Relaxed point defects in Cs2Cu2SnO4 (C2/c)

Each is one defect in a periodic cell, named by the atoms that it adds and removes. Nearby atoms may have rearranged, and its site needn't be the most stable one. Unless it was free, the lattice is the bulk crystal's, which may come from another functional.

One O vacancy (Cs12Cu12O23Sn6, charge +2), loosely relaxed in r2SCAN:
53
Lattice="3.4465 0 -9.0985 -6.3528 -10.9817 -0.0967 -6.3528 10.9817 -0.0967" pbc="T T T"
Cu -8.053 1.062 -9.258
Cu -1.665 4.67 -9.161
Cu -1.71 -2.633 -9.129
Cu -3.631 -4.353 -8.996
O -2.587 -8.864 -7.998
O -5.005 3.57 -7.986
O -2.496 5.723 -7.956
O -2.391 -1.554 -7.854
O 1.302 -0.094 -7.929
Cs -7.866 -2.533 -7.826
Cs -1.371 1.158 -7.702
Cs -1.336 -6.306 -7.553
Sn -3.652 -2.894 -7.044
Sn -3.761 -10.041 -6.931
Sn -3.732 4.615 -6.882
O -5.175 -1.862 -6.287
Cs -6.088 0.989 -6.248
Cs -6.182 -6.325 -6.087
Cs 0.215 -2.505 -5.991
O -8.858 -0.164 -5.958
O -4.906 -8.878 -5.826
O -2.509 3.527 -5.757
O -4.908 5.798 -5.825
O -2.54 -3.547 -5.513
Cu -5.931 -2.695 -4.893
Cu -9.766 -1.078 -4.71
Cu -5.816 4.766 -4.654
Cu 0.535 1.068 -4.566
Cu -3.468 2.535 -4.613
Cu -3.48 -4.672 -4.507
O -4.434 -5.823 -3.488
O -6.775 -3.486 -3.532
O -4.436 1.476 -3.521
O -6.764 3.837 -3.452
O -0.393 0.128 -3.354
O -4.3 8.874 -3.425
Cs -3.087 -1.142 -3.242
Cs -9.471 2.537 -3.234
Cs -3.122 6.198 -3.08
Sn -5.559 -4.593 -2.428
Sn -5.521 2.695 -2.406
Sn -5.498 10.027 -2.358
Cs -7.84 -1.047 -1.691
Cs -7.874 6.206 -1.569
Cs -1.476 2.607 -1.511
O -6.823 -5.563 -1.252
O -4.294 -3.525 -1.336
O -10.577 0.08 -1.341
O -6.726 1.571 -1.321
O -4.228 3.709 -1.294
O -6.713 8.873 -1.309
Cu -1.266 -1.058 -0.058
Cu -7.574 2.618 -0.126

One O vacancy (Cs12Cu12O23Sn6, charge +1, atomic moments summing to 0.9 μB), loosely relaxed in r2SCAN:
53
Lattice="3.4465 0 -9.0985 -6.3528 -10.9817 -0.0967 -6.3528 10.9817 -0.0967" pbc="T T T"
Cu -8.054 1.062 -9.255
Cu -1.669 4.669 -9.159
Cu -1.686 -2.632 -9.128
Cu -3.688 -4.415 -8.972
O -2.594 -8.851 -8.001
O -5.013 3.579 -7.994
O -2.511 5.737 -7.963
O -2.405 -1.57 -7.853
O 1.298 -0.072 -7.945
Cs -7.868 -2.526 -7.818
Cs -1.384 1.148 -7.7
Cs -1.33 -6.301 -7.547
Sn -3.669 -2.921 -7.055
Sn -3.762 -10.038 -6.932
Sn -3.735 4.616 -6.886
O -5.166 -1.849 -6.281
Cs -6.08 0.997 -6.247
Cs -6.181 -6.325 -6.093
Cs 0.215 -2.498 -5.989
O -8.849 -0.15 -5.96
O -4.894 -8.866 -5.819
O -2.504 3.546 -5.754
O -4.905 5.807 -5.831
O -2.552 -3.517 -5.499
Cu -5.921 -2.694 -4.891
Cu -9.768 -1.07 -4.714
Cu -5.812 4.764 -4.657
Cu 0.54 1.069 -4.565
Cu -3.468 2.546 -4.612
Cu -3.493 -4.67 -4.513
O -4.451 -5.828 -3.493
O -6.767 -3.481 -3.522
O -4.436 1.475 -3.519
O -6.768 3.83 -3.456
O -0.398 0.119 -3.363
O -4.3 8.871 -3.426
Cs -3.084 -1.143 -3.259
Cs -9.463 2.535 -3.226
Cs -3.131 6.194 -3.096
Sn -5.555 -4.592 -2.416
Sn -5.52 2.698 -2.405
Sn -5.493 10.032 -2.36
Cs -7.841 -1.051 -1.68
Cs -7.851 6.206 -1.575
Cs -1.489 2.589 -1.512
O -6.825 -5.577 -1.261
O -4.272 -3.539 -1.333
O -10.569 0.071 -1.332
O -6.722 1.562 -1.324
O -4.222 3.696 -1.284
O -6.694 8.866 -1.305
Cu -1.251 -1.051 -0.059
Cu -7.572 2.618 -0.128

One Cs vacancy (Cs11Cu12O24Sn6, charge -1), relaxed in r2SCAN:
53
Lattice="3.4465 0 -9.0985 -6.3528 -10.9817 -0.0967 -6.3528 10.9817 -0.0967" pbc="T T T"
Cu -1.606 4.904 -9.073
O -4.961 4.057 -8.381
O -2.791 -8.886 -8.116
O -5.013 -3.81 -8.052
O -2.551 -1.64 -7.99
O 1.155 -0.093 -7.965
O -2.404 5.958 -7.827
Cs -7.605 -2.284 -7.704
Cs -1.559 1.095 -7.65
Cs -1.393 -6.405 -7.629
Sn -3.883 -10.056 -6.968
Sn -3.737 4.759 -6.99
Sn -3.72 -2.821 -6.916
Cs -6.192 -6.2 -6.142
Cs 0.183 -2.554 -6.082
O -9.022 -0.179 -5.969
O -2.611 3.492 -5.975
O -5.004 -8.863 -5.853
O -2.445 -3.94 -5.882
O -4.902 5.832 -5.816
O -4.823 -1.687 -5.746
Cu -9.883 -1.114 -4.701
Cu -3.474 2.616 -4.654
Cu -3.385 -4.856 -4.645
Cu -5.787 -2.737 -4.639
Cu 0.476 1.054 -4.577
Cu -5.788 4.768 -4.643
O -4.289 -5.888 -3.455
O -6.771 -3.702 -3.476
O -0.43 0.061 -3.378
Cs -9.336 2.454 -3.398
O -6.708 3.866 -3.384
O -4.357 8.815 -3.382
O -4.155 1.65 -3.28
Cs -3.184 -1.061 -3.17
Cs -3.135 6.212 -3.086
Sn -5.452 -4.707 -2.379
Sn -5.433 2.794 -2.313
Sn -5.518 10.022 -2.333
Cs -7.832 -1.076 -1.583
Cs -7.84 6.225 -1.599
Cs -1.552 2.527 -1.535
O -4.195 -3.568 -1.353
O -10.573 0.084 -1.344
O -6.618 1.602 -1.25
O -6.575 -5.87 -1.247
O -4.207 3.89 -1.198
O -6.695 8.874 -1.245
Cu -11.569 1.058 -0.194
Cu -7.519 2.818 -0.241
Cu -7.506 -4.796 -0.121
Cu -5.117 -2.659 -0.104
Cu -1.302 -1.061 -0.025

One Cu vacancy (Cs12Cu11O24Sn6, charge -1), loosely relaxed in r2SCAN:
53
Lattice="3.4465 0 -9.0985 -6.3528 -10.9817 -0.0967 -6.3528 10.9817 -0.0967" pbc="T T T"
Cu 2.276 -1.081 -9.087
O -5.012 3.626 -8.103
O -5.029 -3.747 -8.047
O -2.589 -1.538 -8.013
O 1.346 -0.001 -7.99
O -2.541 5.769 -8.025
Cs -7.747 -2.493 -7.796
O -2.755 -8.557 -7.747
Cs -1.394 -6.143 -7.677
Cs -1.372 1.123 -7.689
Sn -3.746 4.629 -6.95
Sn -3.823 -9.911 -6.879
Sn -3.786 -2.675 -6.932
Cs -6.3 1.167 -6.508
Cs -6.08 -6.255 -6.179
Cs 0.206 -2.527 -6.062
O -4.989 -1.496 -5.899
O -8.946 -0.062 -5.882
O -4.93 5.783 -5.87
O -5.198 -8.98 -5.783
O -2.525 -3.699 -5.79
O -2.494 3.577 -5.83
Cu -5.836 -2.586 -4.719
Cu -9.866 -1.107 -4.735
Cu -3.452 2.589 -4.664
Cu -5.829 4.743 -4.68
Cu -3.415 -4.722 -4.605
Cu 0.351 0.948 -4.472
O -6.732 -3.593 -3.523
O -4.38 1.517 -3.541
O -4.442 8.76 -3.538
O -4.287 -5.815 -3.45
O -6.742 3.812 -3.434
O -0.471 -0.019 -3.202
Cs -9.513 2.422 -3.176
Cs -3.096 6.175 -3.159
Cs -3.145 -1.087 -3.114
Sn -5.464 -4.624 -2.4
Sn -5.449 2.716 -2.398
Sn -5.416 9.974 -2.276
Cs -7.824 -1.09 -1.673
Cs -7.83 6.211 -1.603
O -10.46 0.034 -1.392
O -6.635 -5.771 -1.306
O -4.211 -3.551 -1.299
O -6.587 1.541 -1.285
Cs -1.227 2.432 -1.266
O -4.148 3.724 -1.285
O -6.572 8.791 -1.158
Cu -7.539 -4.704 -0.153
Cu -7.496 2.623 -0.153
Cu -5.151 -2.599 -0.091
Cu -5.09 4.697 -0.09

One Sn vacancy (Cs12Cu12O24Sn5, charge -4), loosely relaxed in r2SCAN:
53
Lattice="3.4465 0 -9.0985 -6.3528 -10.9817 -0.0967 -6.3528 10.9817 -0.0967" pbc="T T T"
Cu -1.645 -2.611 -9.154
Cu -1.653 4.925 -9.127
O 0.536 -0.599 -8.919
O -8.116 2.06 -8.178
O -4.922 3.953 -8.199
O -5.042 -3.784 -8.018
O -2.596 -1.576 -7.981
O -2.462 6.003 -7.908
Cs -1.345 -6.224 -7.804
Cs -1.32 1.117 -7.739
Cs -7.757 -2.2 -7.647
Sn -3.776 -2.728 -6.905
Sn -3.772 4.913 -6.919
Cs 0.253 -2.184 -6.225
Cs -6.238 1.124 -6.088
Cs -6.206 -6.196 -6.039
O -4.946 -1.54 -5.867
O -5.088 6.006 -5.941
O -2.495 -3.777 -5.806
O 0.621 2.109 -5.673
O -2.623 3.956 -5.634
O -7.946 -0.77 -4.92
Cu -5.972 -2.527 -4.69
Cu -5.893 4.927 -4.718
Cu -3.411 -4.761 -4.608
Cu -3.513 2.81 -4.576
Cu -9.476 -1.511 -4.471
Cu -0.03 1.061 -4.42
Cs -9.588 2.132 -4.201
O -4.637 8.662 -3.694
O -4.296 -5.857 -3.463
O -6.754 -3.649 -3.465
O -4.42 1.673 -3.499
O -6.757 3.953 -3.462
O -0.631 -0.063 -3.1
Cs -3.103 6.2 -3.108
Cs -3.394 -0.953 -2.928
Sn -5.5 -4.719 -2.379
Sn -5.495 2.879 -2.37
Sn -5.488 9.889 -2.399
Cs -7.605 -0.962 -1.775
O -10.355 -0.005 -1.757
Cs -7.87 6.227 -1.63
O -6.702 -5.852 -1.286
O -4.241 -3.68 -1.262
O -4.23 3.942 -1.272
O -6.583 1.674 -1.249
O -6.315 8.674 -1.073
Cu -10.931 1.06 -0.379
Cs -1.419 2.134 -0.428
Cu -1.439 -1.435 -0.291
Cu -7.483 2.808 -0.163
Cu -7.575 -4.76 -0.126

One Sn vacancy (Cs12Cu12O24Sn5, charge -3, atomic moments summing to 1 μB), loosely relaxed in r2SCAN:
53
Lattice="3.4465 0 -9.0985 -6.3528 -10.9817 -0.0967 -6.3528 10.9817 -0.0967" pbc="T T T"
Cu -1.638 -2.548 -9.153
Cu -4.145 -4.678 -9.147
Cu -1.755 4.887 -9.125
O 0.637 -0.516 -8.759
Cs -4.349 -8.813 -8.613
O -4.976 3.876 -8.167
O -7.954 1.944 -8.135
O -2.624 -1.55 -7.991
O -5.081 -3.72 -7.937
Cs -7.76 -2.268 -7.934
O -2.554 5.991 -7.92
Cs -1.366 -6.264 -7.782
Cs -1.473 1.09 -7.742
Sn -3.75 -2.704 -6.863
Sn -3.819 4.857 -6.911
Cs 0.284 -2.265 -6.237
Cs -6.231 1.136 -6.076
Cs -6.284 -6.097 -6.009
O -5.442 -8.71 -5.891
O -5.13 5.936 -5.916
O -2.483 -3.799 -5.802
O -4.815 -1.499 -5.739
O -2.642 3.875 -5.664
O -7.676 -1.204 -5.092
Cu 0.243 1.021 -4.758
Cu -6.145 -2.311 -4.687
Cu -5.961 4.881 -4.696
Cu -3.436 -4.724 -4.594
Cu -3.58 2.777 -4.592
Cu -9.227 -1.757 -4.49
O -0.472 -0.338 -3.757
Cs -9.659 2.474 -3.747
O -4.4 8.583 -3.665
O -4.512 1.658 -3.52
O -6.866 3.914 -3.462
O -4.371 -5.749 -3.432
O -6.764 -3.517 -3.394
Cs -3.053 5.993 -3.056
Cs -3.259 -0.871 -3.028
Sn -5.464 9.899 -2.631
Sn -5.599 2.834 -2.375
Sn -5.52 -4.598 -2.305
O -10.444 0.113 -1.96
Cs -7.77 -1.015 -1.571
Cs -7.868 6.279 -1.633
O -4.194 -3.563 -1.265
O -6.723 1.615 -1.302
O -4.351 3.895 -1.266
O -6.402 8.779 -1.303
O -6.698 -5.742 -1.21
Cu -10.93 1.055 -0.467
Cu -1.414 -1.304 -0.361
Cu -7.596 2.747 -0.188

One interstitial O atom (Cs12Cu12O25Sn6, charge -2), loosely relaxed in r2SCAN:
55
Lattice="3.4465 0 -9.0985 -6.3528 -10.9817 -0.0967 -6.3528 10.9817 -0.0967" pbc="T T T"
Cu -1.692 -2.526 -9.166
Cu -7.928 0.988 -9.234
Cu 2.235 -1.209 -9.042
O -5.106 -3.548 -8.191
O -5.055 3.71 -8.125
O -2.608 -1.464 -8.021
O 1.319 2.524 -7.967
O -2.577 5.838 -7.996
O -8.551 1.977 -7.886
Cs -1.272 1.189 -7.769
Cs -1.53 -6.283 -7.7
O 1.352 -0.373 -7.735
Cs -7.853 -2.435 -7.64
Sn -3.944 -9.773 -7.025
Sn -3.823 -2.627 -6.993
Sn -3.767 4.662 -6.955
Cs -5.968 -6.461 -6.315
Cs 0.154 -2.478 -6.022
O -9.051 -0.062 -6.018
Cs -6.386 1.145 -6.009
O -2.605 -3.782 -5.946
O -4.951 -1.476 -5.854
O -2.524 3.579 -5.86
O -4.91 5.835 -5.847
O -4.732 -8.972 -5.31
Cu -9.836 -1.065 -4.763
Cu -3.475 -4.682 -4.657
Cu -5.825 -2.54 -4.68
Cu -3.456 2.604 -4.667
Cu -5.863 4.766 -4.738
Cu 0.548 0.841 -4.403
O -6.834 3.754 -3.604
O -0.523 -0.307 -3.497
O -4.353 1.583 -3.464
O -4.26 -5.714 -3.392
O -6.734 -3.475 -3.44
O -4.244 8.768 -3.438
Cs -3.034 6.18 -3.273
Cs -9.53 2.533 -3.106
Cs -3.219 -1.046 -3.049
Sn -5.467 -4.547 -2.362
Sn -5.532 2.797 -2.447
Sn -5.505 9.874 -2.39
Cs -7.912 -1.088 -1.628
Cs -7.904 6.183 -1.601
O -10.61 0.035 -1.461
Cs -1.494 2.61 -1.525
O -4.296 3.996 -1.481
O -6.619 -5.705 -1.258
O -4.196 -3.487 -1.266
O -6.649 1.615 -1.321
O -6.621 8.739 -1.221
Cu -7.579 -4.601 -0.183
Cu -7.548 2.683 -0.161
Cu -5.157 4.846 -0.144

One interstitial O atom (Cs12Cu12O25Sn6, charge -1, atomic moments summing to 0.9 μB), loosely relaxed in r2SCAN:
55
Lattice="3.4465 0 -9.0985 -6.3528 -10.9817 -0.0967 -6.3528 10.9817 -0.0967" pbc="T T T"
Cu -1.697 -2.55 -9.162
Cu 2.256 -1.192 -9.066
O -5.106 -3.576 -8.155
O -5.051 3.677 -8.107
O -2.593 -1.471 -8.017
O -8.567 1.961 -7.97
O -2.561 5.817 -7.984
O 1.39 -0.298 -7.777
Cs -1.515 -6.253 -7.702
Cs -1.289 1.18 -7.724
O 1.367 2.663 -7.747
Cs -7.846 -2.471 -7.65
Sn -3.851 -9.832 -7.02
Sn -3.813 -2.63 -6.985
Sn -3.765 4.644 -6.948
Cs -6.1 -6.242 -6.251
Cs -6.284 1.173 -6.064
Cs 0.163 -2.522 -6.045
O -2.592 -3.771 -5.916
O -4.946 -1.47 -5.857
O -9.01 0.035 -5.897
O -2.515 3.568 -5.844
O -4.902 5.821 -5.839
O -4.877 -8.912 -5.5
Cu -3.482 -4.693 -4.654
Cu -5.823 -2.54 -4.686
Cu -9.855 -1.029 -4.733
Cu -5.844 4.742 -4.728
Cu -3.437 2.596 -4.643
Cu 0.464 0.921 -4.512
O -6.801 3.721 -3.588
O -6.741 -3.48 -3.456
O -4.313 8.759 -3.498
O -4.322 -5.741 -3.435
O -0.498 -0.17 -3.448
O -4.32 1.554 -3.448
Cs -9.52 2.521 -3.225
Cs -3.062 6.176 -3.244
Cs -3.196 -1.104 -3.061
Sn -5.491 -4.565 -2.366
Sn -5.509 2.757 -2.424
Sn -5.516 9.877 -2.4
Cs -7.886 -1.095 -1.642
Cs -7.905 6.153 -1.606
O -10.582 0.041 -1.524
Cs -1.519 2.582 -1.427
O -4.26 3.92 -1.422
O -6.682 -5.722 -1.296
O -6.639 1.587 -1.301
O -6.644 8.738 -1.255
O -4.211 -3.545 -1.244
Cu -7.602 -4.613 -0.186
Cu -11.35 0.954 -0.183
Cu -7.552 2.661 -0.16
Cu -5.144 4.817 -0.13

One interstitial Cs atom (Cs13Cu12O24Sn6, charge +1), relaxed in r2SCAN:
55
Lattice="3.4465 0 -9.0985 -6.3528 -10.9817 -0.0967 -6.3528 10.9817 -0.0967" pbc="T T T"
Cu -8.064 1.075 -9.23
Cu -1.7 -2.602 -9.104
Cu 2.307 -1.16 -9.058
Cu -1.837 4.343 -8.898
O -5.125 -3.692 -8.144
O -2.634 -8.869 -7.965
O -2.665 -1.517 -8.021
O -5.11 3.453 -8.002
O -2.646 5.71 -7.983
O 1.355 -0.216 -7.852
Cs -1.386 1.046 -7.657
Cs -1.426 -6.208 -7.62
Cs -7.792 -2.261 -7.41
Sn -3.853 -2.691 -6.974
Sn -3.795 -10.039 -6.882
Sn -3.87 4.55 -6.934
Cs -6.003 -6.32 -6.259
Cs -6.136 1.185 -6.083
Cs 0.077 -2.521 -5.993
O -2.624 -3.789 -5.881
O -5.035 -1.519 -5.913
O -5.054 5.786 -5.942
O -5.004 -8.916 -5.802
O -8.887 0.002 -5.761
O -2.531 3.703 -5.725
Cu -3.485 -4.724 -4.61
Cu -5.761 -2.538 -4.608
Cu -9.827 -1.019 -4.612
Cu -3.439 2.671 -4.563
Cu -5.771 4.83 -4.576
Cu 0.472 1.002 -4.53
Cs -2.56 6.483 -4.325
O -4.34 1.545 -3.466
O -4.3 -5.795 -3.399
O -4.317 8.832 -3.374
O -6.595 -3.414 -3.282
O -0.468 0.016 -3.349
Cs -9.399 2.525 -3.259
O -6.586 3.966 -3.229
Cs -3.168 -1.1 -3.026
Sn -5.411 -4.626 -2.262
Sn -5.466 2.644 -2.274
Sn -5.502 10.047 -2.323
Cs -7.847 -1.103 -1.559
Cs -1.466 2.548 -1.517
Cs -7.973 6.102 -1.492
O -6.794 1.497 -1.378
O -10.573 0.123 -1.341
O -6.605 -5.807 -1.226
Cs -4.249 6.799 -1.196
O -6.528 8.778 -1.192
O -4.154 -3.611 -1.116
O -4.238 3.327 -0.868
Cu -7.527 -4.715 -0.123
Cu -7.63 2.519 -0.136

One interstitial Cu atom (Cs12Cu13O24Sn6, charge +1), loosely relaxed in r2SCAN:
55
Lattice="3.4465 0 -9.0985 -6.3528 -10.9817 -0.0967 -6.3528 10.9817 -0.0967" pbc="T T T"
Cu -8.15 1.094 -9.205
Cu -1.82 -2.542 -9.125
Cu 2.091 -1.013 -9.07
O -4.811 4.027 -8.34
O -5.1 -3.79 -8.215
Cu -6.654 -4.748 -8.107
O -2.895 -1.494 -8.106
O -2.082 5.697 -7.962
O -2.664 -8.811 -7.935
O 1.232 -0.048 -7.816
Cs -1.465 1.059 -7.833
Cs -1.339 -6.212 -7.667
Cs -7.958 -2.082 -7.655
Sn -3.932 -2.707 -6.961
Sn -3.531 4.662 -6.986
Sn -3.857 -9.941 -6.841
Cs -6.199 1.168 -6.195
Cs 0.186 -2.58 -6.041
O -5.262 -1.64 -5.987
O -2.433 3.346 -6.018
O -2.607 -3.738 -5.932
O -8.954 0.021 -5.777
O -4.535 5.897 -5.826
O -5.01 -8.833 -5.704
Cs -6.279 -6.407 -5.365
Cu -5.592 4.759 -4.859
Cu -3.407 2.449 -4.794
Cu -5.934 -2.708 -4.686
Cu -3.386 -4.666 -4.599
Cu -9.918 -0.987 -4.629
Cu 0.415 1.06 -4.491
O -6.675 3.717 -3.86
O -4.38 1.41 -3.669
O -6.691 -3.671 -3.37
O -4.463 8.882 -3.415
O -4.095 -5.687 -3.283
O -0.535 0.103 -3.304
Cs -9.433 2.533 -3.256
Cs -3.19 -1.172 -3.106
Cs -3.144 6.323 -3.058
Sn -5.513 2.657 -2.645
Sn -5.614 10.036 -2.298
Sn -5.372 -4.609 -2.225
Cs -7.93 -1.057 -1.658
O -4.211 3.685 -1.578
Cs -7.815 6.201 -1.634
O -6.741 1.629 -1.483
Cs -1.548 2.518 -1.483
O -10.681 0.055 -1.256
O -6.484 -5.902 -1.221
O -6.82 8.894 -1.227
O -4.182 -3.507 -1.086
Cu -7.448 2.841 -0.335
Cu -7.528 -4.86 -0.177
Cu -4.957 4.577 -0.218

O in place of one Cs atom (Cs11Cu12O25Sn6, charge -1), relaxed in r2SCAN:
54
Lattice="3.4465 0 -9.0985 -6.3528 -10.9817 -0.0967 -6.3528 10.9817 -0.0967" pbc="T T T"
Cu -1.774 4.776 -9.025
O -4.997 3.736 -8.262
O 1.155 -0.036 -8.127
O -2.778 -8.897 -8.048
O -5.006 -3.898 -8.045
O -2.624 -1.664 -8.04
Cs -1.564 1.086 -7.994
Cs -1.374 -6.405 -7.768
Cs -7.691 -2.534 -7.721
O -2.561 5.733 -7.679
Sn -3.91 -10.113 -6.998
Sn -3.734 -2.866 -6.922
Sn -3.891 4.522 -6.825
Cs -6.236 -6.285 -6.167
Cs 0.14 -2.456 -6.2
O -9.116 -0.388 -6.116
O -2.581 3.185 -6.095
O -5.24 5.808 -6.082
O -2.407 -3.965 -5.926
O -5.043 -8.971 -5.841
O -4.815 -1.719 -5.746
Cu -3.294 -4.906 -4.667
Cu -5.799 -2.84 -4.73
Cu -9.853 -1.214 -4.709
Cu -3.36 2.421 -4.657
Cu -6.061 4.951 -4.699
Cu 0.427 0.905 -4.614
O -4.66 3.74 -4.546
O -6.798 -3.925 -3.696
O -4.205 -5.92 -3.464
O -0.449 -0.176 -3.47
Cs -9.346 2.427 -3.424
O -6.871 4.193 -3.276
Cs -3.221 -1.157 -3.162
O -4.049 1.61 -3.189
O -4.184 8.808 -3.241
Cs -3.169 6.162 -3.019
Sn -5.439 2.935 -2.569
Sn -5.477 -4.776 -2.483
Sn -5.478 9.987 -2.33
Cs -7.883 -0.989 -1.607
O -6.676 1.705 -1.591
O -4.31 -3.554 -1.451
O -10.612 0.219 -1.442
Cs -1.661 2.507 -1.403
O -6.596 -5.907 -1.314
O -4.327 3.933 -1.252
Cs -7.961 6.212 -1.307
O -6.556 8.809 -1.163
Cu -7.534 2.748 -0.361
Cu -7.499 -4.835 -0.155
Cu -5.231 -2.683 -0.181
Cu -11.58 1.089 -0.194
Cu -1.237 -1.071 -0.067

O in place of one Cs atom (Cs11Cu12O25Sn6, charge -2, atomic moments summing to 0.9 μB), loosely relaxed in r2SCAN:
54
Lattice="3.4465 0 -9.0985 -6.3528 -10.9817 -0.0967 -6.3528 10.9817 -0.0967" pbc="T T T"
Cu -1.77 4.744 -8.978
O -4.952 3.672 -8.184
O -5.063 -3.865 -8.113
O -2.659 -1.651 -8.07
O 1.17 -0.05 -8.113
O -2.772 -8.888 -8.049
Cs -1.543 1.082 -8.04
Cs -1.325 -6.389 -7.742
Cs -7.779 -2.631 -7.701
O -2.546 5.629 -7.576
Sn -3.896 -10.11 -6.997
Sn -3.793 -2.85 -6.974
Sn -3.9 4.435 -6.668
Cs 0.096 -2.474 -6.154
O -5.261 5.855 -6.172
Cs -6.285 -6.329 -6.124
O -9.084 -0.38 -6.122
O -2.496 3.066 -6.136
O -2.491 -3.954 -5.96
O -5.016 -8.973 -5.829
O -4.877 -1.718 -5.785
Cu -3.356 -4.901 -4.685
Cu -5.824 -2.839 -4.737
Cu -9.844 -1.196 -4.718
Cu -6.087 5.064 -4.712
Cu 0.443 0.91 -4.603
Cu -3.24 2.317 -4.638
O -4.539 3.836 -4.56
O -6.806 -3.91 -3.672
O -4.234 -5.924 -3.462
O -0.438 -0.172 -3.458
Cs -9.293 2.473 -3.432
O -6.887 4.237 -3.279
O -4.179 8.829 -3.25
Cs -3.217 -1.134 -3.22
O -4.033 1.586 -3.132
Cs -3.195 6.167 -3.028
Sn -5.407 2.989 -2.668
Sn -5.486 -4.773 -2.466
Sn -5.476 9.986 -2.32
O -6.668 1.772 -1.65
Cs -7.854 -0.915 -1.613
O -4.304 -3.554 -1.447
O -10.605 0.211 -1.426
Cs -1.693 2.502 -1.407
O -6.591 -5.915 -1.296
O -4.348 3.972 -1.271
Cs -7.949 6.169 -1.281
O -6.557 8.801 -1.165
Cu -7.504 2.75 -0.351
Cu -7.525 -4.844 -0.166
Cu -5.24 -2.671 -0.193
Cu -11.579 1.096 -0.195
Cu -1.238 -1.082 -0.069

O in place of one Cu atom (Cs12Cu11O25Sn6, charge +1), loosely relaxed in r2SCAN:
54
Lattice="3.4465 0 -9.0985 -6.3528 -10.9817 -0.0967 -6.3528 10.9817 -0.0967" pbc="T T T"
O -8.936 0.044 -9.216
Cu 2.222 -1.145 -9.075
O -5.008 -3.698 -8.055
O -4.944 3.653 -8.121
O -2.47 5.785 -8.064
O -2.577 -1.468 -8.042
O -2.752 -8.527 -7.825
O 1.412 -0.208 -7.778
Cs -1.341 -6.128 -7.729
Cs -1.317 1.173 -7.726
Cs -7.766 -2.541 -7.609
Sn -3.757 -2.626 -6.953
Sn -3.667 4.649 -6.977
Sn -3.704 -9.932 -6.916
Cs -6.184 1.188 -6.449
Cs -6.031 -6.237 -6.237
Cs 0.232 -2.538 -6.037
O -4.968 -1.467 -5.911
O -2.434 3.557 -5.874
O -4.791 5.847 -5.876
O -5.046 -8.952 -5.815
O -2.483 -3.631 -5.812
O -8.875 -0.006 -5.809
Cu -5.822 -2.516 -4.706
Cu -3.388 2.6 -4.688
Cu -5.707 4.791 -4.724
Cu -3.415 -4.629 -4.645
Cu -9.769 -0.977 -4.595
Cu 0.492 1.002 -4.511
O -4.329 1.542 -3.574
O -4.295 -5.714 -3.49
O -6.717 -3.441 -3.452
Cs -9.351 2.654 -3.475
O -6.649 3.859 -3.513
O -0.436 0.068 -3.29
O -4.178 8.902 -3.258
Cs -3.177 -1.082 -3.202
Cs -2.987 6.137 -3.127
Sn -5.454 -4.544 -2.394
Sn -5.433 2.716 -2.437
Sn -5.651 9.826 -2.373
Cs -7.924 6.037 -1.57
Cs -7.905 -1.089 -1.536
O -6.676 1.566 -1.409
O -6.961 8.734 -1.398
O -6.63 -5.71 -1.323
O -4.181 -3.524 -1.263
Cs -1.245 2.537 -1.326
O -4.136 3.68 -1.283
O -11.152 -0.344 -0.782
Cu -7.514 2.632 -0.215
Cu -7.517 -4.659 -0.149
Cu -5.099 -2.525 -0.086
Cu -5.042 4.696 -0.113

O in place of one Cu atom (Cs12Cu11O25Sn6, charge -1), loosely relaxed in r2SCAN:
54
Lattice="3.4465 0 -9.0985 -6.3528 -10.9817 -0.0967 -6.3528 10.9817 -0.0967" pbc="T T T"
Cu 2.258 -1.225 -9.034
O -5.02 3.671 -8.243
O -2.59 -8.924 -8.082
O -2.519 -1.598 -8.107
O -4.917 -3.872 -8.023
O 1.333 -0.108 -7.972
O -2.495 5.711 -8.038
Cs -1.382 -6.195 -7.743
Cs -7.674 -2.68 -7.703
Cs -1.43 1.062 -7.745
O -3.684 -7.959 -7.51
Cs -6.296 0.908 -7.14
Sn -3.685 -2.724 -6.978
Sn -3.732 4.563 -7.021
Sn -4.01 -9.902 -6.854
Cs -6.029 -6.364 -6.294
Cs 0.329 -2.536 -6.033
O -4.86 -1.506 -5.965
O -2.521 3.398 -5.985
O -4.829 5.776 -5.909
O -2.387 -3.685 -5.817
O -9.032 0.298 -5.706
O 0.801 1.773 -5.72
Cu -5.73 -2.545 -4.765
Cu -5.749 4.701 -4.775
Cu -3.345 -4.718 -4.694
Cu -3.392 2.445 -4.728
Cu -9.89 -0.842 -4.577
Cu 0.343 0.883 -4.238
O -4.276 -5.818 -3.595
O -6.666 -3.525 -3.576
O -6.686 3.731 -3.586
O -4.181 1.443 -3.447
Cs -9.368 2.535 -3.418
O -4.304 8.927 -3.368
Cs -3.053 6.235 -3.197
Cs -2.908 -1.136 -3.128
O -0.208 0.19 -2.678
Sn -5.411 -4.621 -2.502
Sn -5.391 2.68 -2.507
Sn -5.291 9.911 -1.924
Cs -7.708 -1.117 -1.694
Cs -7.811 6.108 -1.648
O -6.589 -5.776 -1.429
O -4.125 -3.607 -1.38
O -6.574 1.564 -1.382
O -4.168 3.828 -1.448
Cs -1.437 2.528 -1.306
O -6.612 8.642 -1.122
O -10.367 -0.499 -0.673
Cu -7.488 2.668 -0.281
Cu -7.458 -4.755 -0.207
Cu -5.052 -2.655 -0.161
Cu -5.078 4.709 -0.174
